Relaxed point defects in NbO2 (I41/a)

Each is one defect in a periodic cell, named by the atoms that it adds and removes. Nearby atoms may have rearranged, and its site needn't be the most stable one. Unless it was free, the lattice is the bulk crystal's, which may come from another functional.

One interstitial Ga atom (GaNb32O64, net moment 1 μB), relaxed in r2SCAN with the lattice free:
97
Lattice="6.9165 -6.8945 2.9818 6.8955 6.8747 2.9839 6.8673 20.6459 14.935" pbc="T T T"
Nb 5.104 5.147 2.828
O 6.805 -5.114 2.963
O 3.615 1.688 2.996
O 6.707 1.826 3.028
Nb 5.077 -1.699 3.137
Nb 5.134 1.842 4.301
Nb 8.649 4.987 4.337
O 8.608 -3.676 4.472
Ga 8.203 -1.823 4.511
O 8.388 0.262 4.451
O 8.701 3.044 4.512
O 5.082 3.766 4.509
O 5.223 6.514 4.465
O 8.588 7.025 4.531
O 10.584 1.465 5.813
Nb 8.467 8.584 5.807
O 9.919 -1.652 5.875
O 7.235 5.102 5.921
O 3.755 8.555 5.93
O 6.513 1.743 5.982
O 10.002 5.154 6.031
O 6.528 8.587 5.963
Nb 8.397 1.691 6.103
Nb 5.29 5.144 6.093
Nb 12.109 1.587 7.272
O 8.59 0.152 7.379
O 8.626 3.218 7.412
O 8.65 9.968 7.415
O 5.086 10.647 7.431
O 12.028 3.559 7.481
O 12.097 6.712 7.507
O 8.574 7.188 7.471
Nb 8.549 5.279 7.604
Nb 5.145 8.732 7.596
Nb 8.576 11.886 7.604
Nb 12.078 5.14 8.765
O 6.704 8.63 8.873
O 10.645 8.568 8.923
O 7.043 11.995 8.892
O 10.119 12.062 8.893
O 10.07 5.13 8.96
O 14.054 5.072 9.024
Nb 8.744 8.61 9.116
Nb 5.005 12.022 9.109
Nb 8.594 12.157 10.268
O 12.03 6.535 10.423
O 8.577 7.053 10.424
O 12.005 10.475 10.379
O 12.042 13.568 10.369
O 8.614 10.145 10.522
O 8.58 14.067 10.472
Nb 12.032 8.444 10.615
Nb 15.652 8.544 11.749
Nb 11.969 12.03 11.724
O 13.604 8.59 11.945
O 10.52 15.437 11.894
O 6.548 15.5 11.907
O 10.525 8.586 12.018
O 9.989 12.037 11.968
O 13.916 11.97 12.045
Nb 8.465 15.473 12.105
Nb 12.081 15.349 13.236
Nb 12.084 8.754 13.275
Nb 15.462 11.845 13.32
O 15.531 9.922 13.397
O 12.007 10.657 13.417
O 12.068 13.424 13.417
O 8.602 13.945 13.414
O 8.763 16.996 13.411
O 12.074 20.459 13.424
O 12.005 17.35 13.511
Nb 8.646 19.038 13.575
Nb 15.423 15.435 14.747
Nb 12.108 18.946 14.739
O 16.9 12.041 14.85
O 13.492 15.534 14.916
O 10.688 22.346 14.907
O 14.202 11.994 14.968
Nb 12.128 12.051 15.04
O 10.68 15.266 15.009
O 14.106 18.905 14.982
O 10.168 18.957 15.063
O 12.049 24.278 16.331
O 12.484 13.582 16.418
O 15.56 14.066 16.417
O 15.562 16.834 16.429
O 12.029 17.585 16.4
Nb 15.49 18.727 16.415
O 12.092 20.344 16.409
Nb 12.203 15.7 16.555
Nb 12.042 22.264 16.577
Nb 15.536 22.326 17.742
O 14.062 18.85 17.841
O 16.801 19.016 17.902
O 14.039 25.7 17.906
Nb 15.688 15.428 18.105
Nb 17.303 20.403 19.361
